Relaxed structures from a DFT study of the reaction O-H* + HfCl4 → O-HfCl3* + HCl (first ligand exchange) on hydroxylated monoclinic ZrO2(-111), with 2.3 terminal OH, 2.3 bridging OH and 2.3 H2O per nm²

They can include metastable forms, forms that only their symmetry keeps from distorting, and reference structures, such as a clean host or a free molecule. Many lattices were held, and may come from another functional. Learned potentials proposed many of the starting structures, and made any amorphous part.

A slab (4 Cl, 24 H, 1 Hf, 84 O and 36 Zr atoms), relaxed in r2SCAN+rVV10 with the first 54 atoms held:
149
Lattice="11.9703 0 0 -4.9808 11.1149 0 0 0 27.5" pbc="T T F"
H 5.86 0.413 6.001
H 0.212 4.119 6
H 6.529 7.819 6
H 2.756 1.686 6.136
H 9.077 5.382 6.142
H 3.428 9.094 6.138
O 3.111 2.58 6.241
H 2.304 3.185 6.204
O -2.541 6.278 6.242
H 8.622 6.88 6.203
O 3.781 9.988 6.242
H 2.974 10.592 6.203
O 6.649 0.411 6.551
O 0.999 4.117 6.552
O 7.317 7.815 6.551
H 7.423 2.475 6.791
H 1.771 6.178 6.792
H -3.879 9.885 6.791
O 7.936 3.178 7.227
O 2.284 6.882 7.227
O -3.366 10.587 7.227
O 10.723 0.509 7.805
O 5.073 4.215 7.805
O -0.578 7.92 7.805
O 4.259 0.51 7.94
O -1.391 4.214 7.941
O 4.928 7.92 7.941
Zr 9.599 2.321 8.351
Zr 3.822 2.596 8.441
Zr 3.948 6.026 8.35
Zr -1.828 6.301 8.441
Zr -1.702 9.731 8.35
Zr 4.492 10.006 8.441
O 8.315 0.715 8.514
O 2.665 4.42 8.515
O -2.986 8.125 8.513
Zr 6.312 0.16 8.611
O 1.773 2 8.565
Zr 0.662 3.865 8.612
O 8.094 5.705 8.568
Zr 6.982 7.569 8.611
O 2.442 9.41 8.565
Zr 0.514 0.441 8.912
Zr 6.833 4.146 8.912
Zr 1.183 7.851 8.911
O 5.869 2.146 9.228
O 0.219 5.851 9.228
O 6.539 9.556 9.228
O -0.573 2.288 9.497
O 5.747 5.994 9.497
O 0.096 9.698 9.497
O 8.567 3.174 9.825
O 2.917 6.88 9.825
O -2.733 10.584 9.825
O 3.785 2.924 10.486
O -1.865 6.623 10.484
O 4.439 10.304 10.499
O 6.68 0.201 10.876
O 1.031 3.916 10.885
O 7.342 7.629 10.882
O 0.218 0.332 11.048
O 0.893 7.753 11.044
O 6.533 4.033 11.058
Zr 5.523 2.041 11.393
Zr -0.129 5.756 11.398
Zr 6.179 9.458 11.396
O 4.237 0.45 11.578
O -1.405 4.165 11.608
O 4.916 7.863 11.637
Zr -0.265 2.356 11.663
Zr 6.069 6.057 11.696
Zr 0.405 9.761 11.65
O 9.738 1.728 11.846
Zr 8.588 3.562 11.837
Zr -2.708 10.989 11.835
O 4.107 5.441 11.92
Zr 2.949 7.281 11.855
O -1.566 9.157 11.88
Zr 8.469 0.144 12.092
Zr 2.82 3.849 12.075
Zr -2.831 7.555 12.065
O 1.773 1.871 12.43
O 8.119 5.578 12.404
O 2.435 9.279 12.453
O 7.32 1.976 12.624
O 1.685 5.739 12.609
O -4.004 9.422 12.639
O 4.49 2.852 12.983
O -1.099 6.681 12.969
O 5.23 10.383 13.004
O -0.242 2.742 13.689
O 6.125 6.498 13.723
O 0.437 10.234 13.681
O 8.978 3.632 13.949
O -2.405 11.055 13.981
O 3.329 7.448 14.09
O 2.454 3.764 14.227
O -3.184 7.47 14.213
O 8.124 0.043 14.269
O 6.49 3.888 14.501
Zr 1.507 1.795 14.577
Zr 7.861 5.412 14.559
Zr 2.13 9.213 14.597
Zr 7.685 2.092 14.839
Zr 2.033 5.768 14.847
O 0.89 7.635 14.774
Zr -3.651 9.451 14.785
O 0.241 0.207 14.938
Zr 4.543 3.334 15.005
O 0.05 5.199 14.975
Zr -1.137 7.044 15.015
Zr 5.208 10.799 15.046
O 6.303 8.91 15.104
O 5.759 1.499 15.23
Zr -1.264 3.624 15.186
Zr -0.624 11.033 15.175
Zr 5.093 7.246 15.272
O 4.082 5.363 15.435
O 9.757 1.672 15.485
O -1.679 9.146 15.537
O -2.331 5.439 15.641
O 3.268 1.704 15.673
O 3.804 9.213 15.998
O 6.835 6.268 16.167
O 0.914 10.015 16.242
O 0.419 2.749 16.266
O 7.841 3.303 16.578
H 0.942 3.42 16.736
O 1.739 5.663 16.902
H 1.382 10.555 16.907
O -3.953 9.4 17.045
H 6.342 3.482 17.05
O 5.332 3.589 17.128
H 7.176 6.413 17.053
H 0.404 6.488 17.219
O -0.423 7.078 17.163
H 8.346 2.902 17.296
H 7.142 9.786 17.314
O 5.618 10.589 17.254
H 5.191 4.517 17.364
H -0.084 7.958 17.397
H 2.465 5.841 17.512
H 10.81 0.305 17.699
H -3.288 9.56 17.721
Cl 7.766 0.576 18.003
Cl 4.868 7.202 17.985
Hf 3.934 9.533 18.075
Cl 1.904 8.545 18.887
Cl 5.047 9.874 20.144

A slab (3 Cl, 23 H, 1 Hf, 84 O and 36 Zr atoms), relaxed in r2SCAN+rVV10 with the first 54 atoms held:
147
Lattice="11.9703 0 0 -4.9808 11.1149 0 0 0 27.5" pbc="T T F"
H 5.86 0.413 6.001
H 0.212 4.119 6
H 6.529 7.819 6
H 2.756 1.686 6.136
H 9.077 5.382 6.142
H 3.428 9.094 6.138
O 3.111 2.58 6.241
H 2.304 3.185 6.204
O -2.541 6.278 6.242
H 8.622 6.88 6.203
O 3.781 9.988 6.242
H 2.974 10.592 6.203
O 6.649 0.411 6.551
O 0.999 4.117 6.552
O 7.317 7.815 6.551
H 7.423 2.475 6.791
H 1.771 6.178 6.792
H -3.879 9.885 6.791
O 7.936 3.178 7.227
O 2.284 6.882 7.227
O -3.366 10.587 7.227
O 10.723 0.509 7.805
O 5.073 4.215 7.805
O -0.578 7.92 7.805
O 4.259 0.51 7.94
O -1.391 4.214 7.941
O 4.928 7.92 7.941
Zr 9.599 2.321 8.351
Zr 3.822 2.596 8.441
Zr 3.948 6.026 8.35
Zr -1.828 6.301 8.441
Zr -1.702 9.731 8.35
Zr 4.492 10.006 8.441
O 8.315 0.715 8.514
O 2.665 4.42 8.515
O -2.986 8.125 8.513
Zr 6.312 0.16 8.611
O 1.773 2 8.565
Zr 0.662 3.865 8.612
O 8.094 5.705 8.568
Zr 6.982 7.569 8.611
O 2.442 9.41 8.565
Zr 0.514 0.441 8.912
Zr 6.833 4.146 8.912
Zr 1.183 7.851 8.911
O 5.869 2.146 9.228
O 0.219 5.851 9.228
O 6.539 9.556 9.228
O -0.573 2.288 9.497
O 5.747 5.994 9.497
O 0.096 9.698 9.497
O 8.567 3.174 9.825
O 2.917 6.88 9.825
O -2.733 10.584 9.825
O 3.788 2.909 10.498
O -1.876 6.622 10.482
O 4.447 10.321 10.493
O 6.681 0.224 10.884
O 1.032 3.895 10.877
O 7.344 7.612 10.873
O 0.884 7.756 11.049
O 0.223 0.339 11.051
O 6.545 4.032 11.054
Zr 5.52 2.048 11.406
Zr -0.133 5.753 11.391
Zr 6.189 9.455 11.4
O 4.239 0.455 11.595
O -1.406 4.16 11.612
O 4.915 7.869 11.634
Zr -0.255 2.348 11.658
Zr 6.066 6.053 11.658
Zr 0.408 9.779 11.681
Zr 8.595 3.57 11.841
Zr 2.932 7.271 11.836
O 9.732 1.745 11.859
O 4.097 5.433 11.866
O -1.543 9.149 11.906
Zr -2.703 10.971 11.856
Zr 8.475 0.149 12.079
Zr 2.828 3.848 12.076
Zr -2.835 7.557 12.071
O 1.795 1.861 12.449
O 8.11 5.571 12.437
O 2.444 9.292 12.419
O 1.665 5.704 12.576
O -3.988 9.411 12.601
O 7.311 1.999 12.669
O 4.573 2.916 13.023
O -1.126 6.649 12.963
O 5.226 10.403 12.988
O -0.23 2.746 13.682
O 6.09 6.432 13.676
O 0.482 10.332 13.727
O 8.948 3.649 13.996
O 3.286 7.341 13.973
O -2.379 11.02 14.026
O 2.469 3.801 14.223
O -3.188 7.458 14.23
O 8.128 0.062 14.261
Zr 1.528 1.77 14.578
Zr 7.827 5.473 14.59
Zr 2.191 9.17 14.558
O 0.878 7.603 14.664
Zr 7.763 2.061 14.831
O 6.541 3.874 14.785
Zr 2.01 5.779 14.82
O 0.25 0.206 14.934
O 6.344 8.894 14.92
Zr -3.631 9.453 14.855
O 0.03 5.204 14.989
Zr -1.139 7.025 15.006
Zr 5.207 10.727 15.046
Zr 4.516 3.442 15.056
Zr 5.066 7.323 15.145
Zr -1.236 3.619 15.175
Zr -0.611 10.939 15.297
O 3.363 1.74 15.521
O 9.731 1.688 15.495
O 4.072 5.429 15.506
O -1.584 9.098 15.498
O 5.901 1.44 15.701
O -2.375 5.413 15.684
O 3.937 9.095 15.684
O 0.453 2.759 16.239
O 6.725 6.444 16.246
O 1.04 9.778 16.225
H 0.96 3.411 16.749
H 7.254 7.116 16.714
O 1.737 5.741 16.895
O -3.958 9.162 16.911
O 7.806 2.712 16.972
H 1.543 10.11 16.995
O -0.372 7.214 17.136
O 4.946 3.423 17.209
H 0.448 6.627 17.225
H -0.035 8.128 17.159
O 5.864 10.595 17.22
H 6.699 10.029 17.294
H 8.622 2.392 17.378
H 2.51 5.769 17.464
H -3.185 9.214 17.485
H 5.029 4.274 17.653
Hf 6.108 1.829 17.777
H 5.212 10.32 17.876
Cl 4.188 0.224 18.029
Cl 7.719 0.009 18.369
Cl 6.19 2.787 19.945

A slab (3 Cl, 23 H, 1 Hf, 84 O and 36 Zr atoms), relaxed in r2SCAN+rVV10 with the first 54 atoms held:
147
Lattice="11.9703 0 0 -4.9808 11.1149 0 0 0 27.5" pbc="T T F"
H 5.86 0.413 6.001
H 0.212 4.119 6
H 6.529 7.819 6
H 2.756 1.686 6.136
H 9.077 5.382 6.142
H 3.428 9.094 6.138
O 3.111 2.58 6.241
H 2.304 3.185 6.204
O -2.541 6.278 6.242
H 8.622 6.88 6.203
O 3.781 9.988 6.242
H 2.974 10.592 6.203
O 6.649 0.411 6.551
O 0.999 4.117 6.552
O 7.317 7.815 6.551
H 7.423 2.475 6.791
H 1.771 6.178 6.792
H -3.879 9.885 6.791
O 7.936 3.178 7.227
O 2.284 6.882 7.227
O -3.366 10.587 7.227
O 10.723 0.509 7.805
O 5.073 4.215 7.805
O -0.578 7.92 7.805
O 4.259 0.51 7.94
O -1.391 4.214 7.941
O 4.928 7.92 7.941
Zr 9.599 2.321 8.351
Zr 3.822 2.596 8.441
Zr 3.948 6.026 8.35
Zr -1.828 6.301 8.441
Zr -1.702 9.731 8.35
Zr 4.492 10.006 8.441
O 8.315 0.715 8.514
O 2.665 4.42 8.515
O -2.986 8.125 8.513
Zr 6.312 0.16 8.611
O 1.773 2 8.565
Zr 0.662 3.865 8.612
O 8.094 5.705 8.568
Zr 6.982 7.569 8.611
O 2.442 9.41 8.565
Zr 0.514 0.441 8.912
Zr 6.833 4.146 8.912
Zr 1.183 7.851 8.911
O 5.869 2.146 9.228
O 0.219 5.851 9.228
O 6.539 9.556 9.228
O -0.573 2.288 9.497
O 5.747 5.994 9.497
O 0.096 9.698 9.497
O 8.567 3.174 9.825
O 2.917 6.88 9.825
O -2.733 10.584 9.825
O 3.79 2.919 10.495
O -1.872 6.629 10.483
O 4.45 10.331 10.491
O 6.684 0.226 10.884
O 1.033 3.9 10.875
O 7.347 7.611 10.872
O 0.885 7.757 11.05
O 0.222 0.341 11.052
O 6.545 4.035 11.054
Zr 5.52 2.049 11.406
Zr -0.132 5.754 11.391
Zr 6.19 9.456 11.398
O 4.238 0.455 11.581
O -1.409 4.161 11.597
O 4.913 7.869 11.614
Zr -0.254 2.353 11.656
Zr 6.066 6.057 11.659
Zr 0.409 9.782 11.681
Zr 8.595 3.571 11.84
Zr 2.933 7.276 11.837
O 9.738 1.745 11.875
O 4.102 5.437 11.879
O -1.54 9.149 11.913
Zr -2.703 10.972 11.853
Zr 8.476 0.149 12.078
Zr 2.828 3.854 12.075
Zr -2.834 7.557 12.074
O 1.796 1.868 12.438
O 8.11 5.572 12.438
O 2.446 9.297 12.416
O 1.666 5.707 12.576
O -3.987 9.411 12.597
O 7.312 2.002 12.669
O 4.564 2.909 13.019
O -1.13 6.632 12.97
O 5.215 10.374 12.991
O -0.216 2.791 13.676
O 6.108 6.481 13.676
O 0.495 10.354 13.719
O 8.955 3.65 13.997
O 3.296 7.352 13.971
O -2.362 11.032 14.015
O 2.47 3.81 14.228
O -3.184 7.469 14.239
O 8.137 0.078 14.264
Zr 1.535 1.777 14.56
Zr 7.832 5.479 14.586
O 0.881 7.614 14.64
Zr 2.195 9.181 14.556
O 0.243 0.229 14.827
Zr 7.761 2.071 14.834
O 6.538 3.885 14.751
Zr 2.022 5.793 14.825
Zr -3.612 9.471 14.849
O 0.049 5.209 15.042
Zr -1.127 7.036 15.009
O 6.367 8.915 15.009
Zr 5.206 10.73 15.047
Zr 4.518 3.447 15.051
Zr -1.235 3.63 15.171
Zr 5.071 7.336 15.156
Zr -0.602 10.953 15.29
O 3.358 1.747 15.52
O 9.737 1.7 15.526
O 4.084 5.44 15.491
O -1.561 9.103 15.473
O 5.896 1.463 15.693
O -2.373 5.42 15.681
O 3.944 9.104 15.672
O 1.048 9.796 16.219
O 0.423 2.703 16.265
O 6.717 6.41 16.251
H 0.944 3.333 16.785
H 7.248 7.01 16.796
O 1.787 5.856 16.898
O -3.861 9.409 16.918
O 7.778 2.771 16.958
H 1.555 10.139 16.983
O -0.364 7.246 17.134
O 4.927 3.446 17.198
H 0.476 6.685 17.223
H -0.051 8.169 17.161
H 6.806 10.208 17.242
O 5.926 10.724 17.202
H 8.588 2.455 17.38
H 11.119 0.514 17.466
H 2.557 5.895 17.47
H -3.088 9.465 17.49
H 5.01 4.303 17.629
Hf 6.096 1.853 17.781
Cl 4.174 0.24 18.019
Cl 7.701 0.071 18.343
Cl 6.152 2.825 19.941

A slab (3 Cl, 23 H, 1 Hf, 84 O and 36 Zr atoms), relaxed in r2SCAN+rVV10 with the first 54 atoms held:
147
Lattice="11.9703 0 0 -4.9808 11.1149 0 0 0 27.5" pbc="T T F"
H 5.86 0.413 6.001
H 0.212 4.119 6
H 6.529 7.819 6
H 2.756 1.686 6.136
H 9.077 5.382 6.142
H 3.428 9.094 6.138
O 3.111 2.58 6.241
H 2.304 3.185 6.204
O -2.541 6.278 6.242
H 8.622 6.88 6.203
O 3.781 9.988 6.242
H 2.974 10.592 6.203
O 6.649 0.411 6.551
O 0.999 4.117 6.552
O 7.317 7.815 6.551
H 7.423 2.475 6.791
H 1.771 6.178 6.792
H -3.879 9.885 6.791
O 7.936 3.178 7.227
O 2.284 6.882 7.227
O -3.366 10.587 7.227
O 10.723 0.509 7.805
O 5.073 4.215 7.805
O -0.578 7.92 7.805
O 4.259 0.51 7.94
O -1.391 4.214 7.941
O 4.928 7.92 7.941
Zr 9.599 2.321 8.351
Zr 3.822 2.596 8.441
Zr 3.948 6.026 8.35
Zr -1.828 6.301 8.441
Zr -1.702 9.731 8.35
Zr 4.492 10.006 8.441
O 8.315 0.715 8.514
O 2.665 4.42 8.515
O -2.986 8.125 8.513
Zr 6.312 0.16 8.611
O 1.773 2 8.565
Zr 0.662 3.865 8.612
O 8.094 5.705 8.568
Zr 6.982 7.569 8.611
O 2.442 9.41 8.565
Zr 0.514 0.441 8.912
Zr 6.833 4.146 8.912
Zr 1.183 7.851 8.911
O 5.869 2.146 9.228
O 0.219 5.851 9.228
O 6.539 9.556 9.228
O -0.573 2.288 9.497
O 5.747 5.994 9.497
O 0.096 9.698 9.497
O 8.567 3.174 9.825
O 2.917 6.88 9.825
O -2.733 10.584 9.825
O 3.789 2.915 10.495
O -1.874 6.625 10.483
O 4.448 10.327 10.492
O 6.683 0.225 10.884
O 1.032 3.898 10.875
O 7.346 7.611 10.872
O 0.885 7.757 11.05
O 0.222 0.34 11.052
O 6.545 4.033 11.055
Zr 5.52 2.048 11.405
Zr -0.132 5.753 11.391
Zr 6.188 9.456 11.398
O 4.239 0.455 11.588
O -1.408 4.161 11.607
O 4.914 7.869 11.622
Zr -0.255 2.351 11.657
Zr 6.067 6.055 11.66
Zr 0.409 9.781 11.681
Zr 8.594 3.569 11.842
Zr 2.933 7.274 11.838
O 9.735 1.745 11.866
O 4.101 5.436 11.873
O -1.542 9.149 11.907
Zr -2.703 10.972 11.853
Zr 8.475 0.15 12.08
Zr 2.828 3.853 12.074
Zr -2.834 7.557 12.072
O 1.795 1.865 12.441
O 8.111 5.57 12.439
O 2.446 9.295 12.419
O 1.666 5.706 12.577
O -3.988 9.41 12.598
O 7.311 2.001 12.671
O 4.567 2.912 13.017
O -1.123 6.645 12.967
O 5.22 10.389 12.989
O -0.225 2.767 13.68
O 6.101 6.463 13.676
O 0.49 10.34 13.722
O 8.952 3.644 14.001
O 3.291 7.348 13.972
O -2.367 11.024 14.016
O 2.469 3.806 14.223
O -3.185 7.463 14.232
O 8.134 0.075 14.265
Zr 1.531 1.772 14.564
Zr 7.828 5.477 14.589
Zr 2.194 9.177 14.558
O 0.885 7.606 14.667
Zr 7.759 2.067 14.841
O 6.538 3.881 14.762
Zr 2.018 5.784 14.824
Zr -3.617 9.461 14.845
O 0.25 0.22 14.868
Zr 4.515 3.445 15.049
O 0.038 5.202 15.009
Zr -1.131 7.03 15.008
O 6.356 8.91 14.974
Zr 5.204 10.725 15.047
Zr -1.236 3.624 15.172
Zr 5.068 7.331 15.154
Zr -0.607 10.947 15.293
O 3.357 1.742 15.514
O 9.734 1.692 15.534
O 4.079 5.438 15.492
O -1.568 9.098 15.483
O 5.89 1.458 15.696
O -2.374 5.418 15.683
O 3.943 9.101 15.674
O 6.725 6.432 16.247
O 1.05 9.798 16.225
O 0.432 2.722 16.263
H 7.254 7.075 16.749
H 0.949 3.377 16.758
O 1.756 5.738 16.9
O -3.902 9.273 16.91
O 7.773 2.751 16.969
H 1.553 10.141 16.991
O -0.358 7.215 17.138
O 4.914 3.44 17.192
H 0.46 6.626 17.228
H -0.019 8.128 17.168
H 6.777 10.121 17.244
O 5.918 10.668 17.21
H 8.581 2.43 17.39
H 11.141 0.444 17.495
H 2.527 5.754 17.473
H -3.128 9.321 17.482
H 4.983 4.287 17.644
Hf 6.08 1.847 17.783
Cl 4.154 0.235 18.012
Cl 7.673 0.073 18.388
Cl 6.081 2.85 19.933

A slab (3 Cl, 23 H, 1 Hf, 84 O and 36 Zr atoms), relaxed in r2SCAN+rVV10 with the first 54 atoms held:
147
Lattice="11.9703 0 0 -4.9808 11.1149 0 0 0 27.5" pbc="T T F"
H 5.86 0.413 6.001
H 0.212 4.119 6
H 6.529 7.819 6
H 2.756 1.686 6.136
H 9.077 5.382 6.142
H 3.428 9.094 6.138
O 3.111 2.58 6.241
H 2.304 3.185 6.204
O -2.541 6.278 6.242
H 8.622 6.88 6.203
O 3.781 9.988 6.242
H 2.974 10.592 6.203
O 6.649 0.411 6.551
O 0.999 4.117 6.552
O 7.317 7.815 6.551
H 7.423 2.475 6.791
H 1.771 6.178 6.792
H -3.879 9.885 6.791
O 7.936 3.178 7.227
O 2.284 6.882 7.227
O -3.366 10.587 7.227
O 10.723 0.509 7.805
O 5.073 4.215 7.805
O -0.578 7.92 7.805
O 4.259 0.51 7.94
O -1.391 4.214 7.941
O 4.928 7.92 7.941
Zr 9.599 2.321 8.351
Zr 3.822 2.596 8.441
Zr 3.948 6.026 8.35
Zr -1.828 6.301 8.441
Zr -1.702 9.731 8.35
Zr 4.492 10.006 8.441
O 8.315 0.715 8.514
O 2.665 4.42 8.515
O -2.986 8.125 8.513
Zr 6.312 0.16 8.612
O 1.773 2 8.566
Zr 0.662 3.864 8.612
O 8.094 5.704 8.568
Zr 6.982 7.569 8.612
O 2.442 9.41 8.565
Zr 0.514 0.441 8.912
Zr 6.834 4.146 8.912
Zr 1.183 7.85 8.912
O 5.869 2.146 9.228
O 0.219 5.851 9.228
O 6.539 9.556 9.228
O -0.573 2.288 9.497
O 5.747 5.994 9.497
O 0.096 9.698 9.497
O 8.567 3.174 9.825
O 2.917 6.88 9.825
O -2.733 10.584 9.825
O 3.767 2.887 10.495
O -1.876 6.606 10.493
O 4.442 10.298 10.487
O 6.679 0.194 10.885
O 1.025 3.903 10.88
O 7.34 7.611 10.877
O 0.222 0.339 11.048
O 6.544 4.042 11.048
O 0.893 7.737 11.05
Zr 5.516 2.038 11.384
Zr -0.13 5.754 11.403
Zr 6.191 9.448 11.397
O -1.406 4.167 11.641
O 4.254 0.452 11.659
Zr -0.261 2.348 11.659
Zr 6.067 6.058 11.687
O 4.918 7.861 11.677
Zr 0.412 9.741 11.661
Zr 8.587 3.588 11.836
O 4.088 5.426 11.829
O -1.563 9.145 11.836
Zr -2.712 10.965 11.843
O 9.728 1.743 11.857
Zr 2.946 7.23 11.863
Zr 8.478 0.142 12.061
Zr 2.816 3.857 12.084
Zr -2.836 7.558 12.082
O 8.105 5.584 12.443
O 1.787 1.867 12.459
O 2.471 9.234 12.461
O 7.302 2.021 12.62
O 1.667 5.692 12.622
O -3.988 9.407 12.6
O 4.589 2.997 12.972
O -1.086 6.701 12.983
O 5.224 10.391 12.969
O -0.26 2.746 13.682
O 6.052 6.384 13.717
O 0.419 10.07 13.691
O 8.852 3.635 13.994
O -2.374 11.003 13.992
O 3.311 7.232 14.103
O 8.109 0.071 14.197
O 2.507 3.757 14.262
O -3.194 7.47 14.25
Zr 1.473 1.749 14.582
Zr 7.793 5.5 14.631
Zr 2.177 9.134 14.581
O 0.206 0.224 14.752
Zr 7.671 2.034 14.783
O 5.686 1.4 14.911
O 0.939 7.562 14.921
Zr -3.6 9.469 14.871
Zr 4.507 3.166 15.011
O 0.047 5.163 14.958
Zr 2.025 5.703 14.955
Zr -1.122 7.002 15.029
O 6.376 8.933 15.026
Zr 5.173 10.78 15.009
Zr -1.293 3.61 15.16
O 6.572 3.85 15.22
Zr -0.608 10.926 15.173
Zr 5.114 7.411 15.264
O 9.645 1.73 15.547
O -1.549 9.04 15.521
O 3.937 9.211 15.609
O 3.249 1.628 15.677
O -2.355 5.399 15.65
O 4.228 5.208 15.763
O 6.719 6.321 16.197
O 0.357 2.705 16.263
O 1.069 10.065 16.27
H 0.867 3.373 16.759
H 1.62 10.687 16.772
O -3.727 9.976 16.871
O 7.295 1.565 17.002
O 1.693 5.457 16.969
H 6.437 2.057 17.205
O 5.126 2.999 17.17
O -0.44 6.981 17.229
H 6.81 10.483 17.212
O 5.889 10.92 17.161
H 11.048 0.746 17.307
H 0.361 6.371 17.296
Hf 5.614 5.059 17.36
H -0.093 7.866 17.407
H -3.198 9.512 17.526
H 7.946 1.932 17.619
H 2.391 5.435 17.645
H 4.453 2.793 17.835
Cl 4.727 7.424 17.846
Cl 7.677 4.374 18.456
Cl 4.055 4.684 19.249

A slab (3 Cl, 23 H, 1 Hf, 84 O and 36 Zr atoms), relaxed in r2SCAN+rVV10 with the first 54 atoms held:
147
Lattice="11.9703 0 0 -4.9808 11.1149 0 0 0 27.5" pbc="T T F"
H 5.86 0.413 6.001
H 0.212 4.119 6
H 6.529 7.819 6
H 2.756 1.686 6.136
H 9.077 5.382 6.142
H 3.428 9.094 6.138
O 3.111 2.58 6.241
H 2.304 3.185 6.204
O -2.541 6.278 6.242
H 8.622 6.88 6.203
O 3.781 9.988 6.242
H 2.974 10.592 6.203
O 6.649 0.411 6.551
O 0.999 4.117 6.552
O 7.317 7.815 6.551
H 7.423 2.475 6.791
H 1.771 6.178 6.792
H -3.879 9.885 6.791
O 7.936 3.178 7.227
O 2.284 6.882 7.227
O -3.366 10.587 7.227
O 10.723 0.509 7.805
O 5.073 4.215 7.805
O -0.578 7.92 7.805
O 4.259 0.51 7.94
O -1.391 4.214 7.941
O 4.928 7.92 7.941
Zr 9.599 2.321 8.351
Zr 3.822 2.596 8.441
Zr 3.948 6.026 8.35
Zr -1.828 6.301 8.441
Zr -1.702 9.731 8.35
Zr 4.492 10.006 8.441
O 8.315 0.715 8.514
O 2.665 4.42 8.515
O -2.986 8.125 8.513
Zr 6.312 0.16 8.611
O 1.773 2 8.565
Zr 0.662 3.865 8.612
O 8.094 5.705 8.568
Zr 6.982 7.569 8.611
O 2.442 9.41 8.565
Zr 0.514 0.441 8.912
Zr 6.833 4.146 8.912
Zr 1.183 7.851 8.911
O 5.869 2.146 9.228
O 0.219 5.851 9.228
O 6.539 9.556 9.228
O -0.573 2.288 9.497
O 5.747 5.994 9.497
O 0.096 9.698 9.497
O 8.567 3.174 9.825
O 2.917 6.88 9.825
O -2.733 10.584 9.825
O 3.786 2.935 10.486
O -1.865 6.638 10.488
O 4.461 10.337 10.495
O 6.686 0.204 10.875
O 1.032 3.906 10.873
O 7.354 7.639 10.882
O 0.226 0.335 11.054
O 6.536 4.053 11.052
O 0.89 7.753 11.052
Zr 5.523 2.05 11.391
Zr -0.13 5.752 11.396
Zr 6.188 9.459 11.401
O 4.238 0.455 11.561
O -1.408 4.165 11.587
O 4.905 7.864 11.569
Zr -0.257 2.358 11.663
Zr 6.063 6.079 11.686
Zr 0.413 9.768 11.654
Zr 8.586 3.583 11.835
Zr -2.704 10.99 11.837
O 9.754 1.738 11.891
O 4.118 5.438 11.933
Zr 2.944 7.268 11.851
O -1.553 9.159 11.902
Zr 8.476 0.155 12.077
Zr 2.82 3.848 12.079
Zr -2.826 7.562 12.077
O 1.783 1.875 12.437
O 8.1 5.602 12.414
O 2.464 9.284 12.427
O 7.321 2.01 12.585
O 1.666 5.705 12.593
O -3.985 9.421 12.661
O 4.504 2.869 12.988
O -1.116 6.642 12.987
O 5.226 10.31 13.014
O -0.202 2.822 13.682
O 6.16 6.683 13.712
O 0.484 10.287 13.667
O 8.969 3.675 13.962
O 3.302 7.342 14.005
O -2.333 11.084 13.989
O 8.121 0.116 14.235
O 2.475 3.78 14.25
O -3.158 7.505 14.261
O 6.509 3.934 14.538
Zr 2.213 9.196 14.543
Zr 1.523 1.79 14.582
Zr 7.852 5.485 14.562
O 0.226 0.193 14.727
O 0.899 7.657 14.709
Zr 7.695 2.129 14.81
Zr 2.046 5.787 14.843
Zr -3.532 9.501 14.82
Zr 4.547 3.353 15.017
Zr -1.105 7.044 15.035
Zr 5.194 10.857 15.038
O 0.071 5.225 15.081
O 5.762 1.527 15.207
Zr -1.249 3.647 15.174
Zr -0.555 11.062 15.17
Zr 5.057 7.266 15.281
O 9.745 1.721 15.459
O 4.103 5.409 15.461
O -1.556 9.146 15.5
O 4.02 9.162 15.527
O 3.289 1.727 15.673
O -2.356 5.431 15.662
O 6.564 8.9 15.686
O 6.707 6.125 16.203
O 0.383 2.671 16.26
O 1.054 10.023 16.272
O 7.705 2.864 16.768
H 0.913 3.2 16.871
O 1.875 5.989 16.902
O -3.514 10.191 16.95
H 1.583 10.537 16.894
H 7.203 6.422 16.992
O 5.305 3.618 17.134
H 6.265 3.274 17.158
H 5.41 4.58 17.221
H 0.551 6.722 17.218
O -0.336 7.225 17.158
O 5.588 10.866 17.188
H -0.097 8.159 17.253
H 8.344 2.572 17.423
H -2.705 9.875 17.372
H 2.643 6.052 17.478
H 10.654 0.604 17.627
Hf 6.773 9.28 17.771
Cl 4.853 7.657 18.021
Cl 8.36 7.506 18.37
Cl 6.811 10.306 19.912
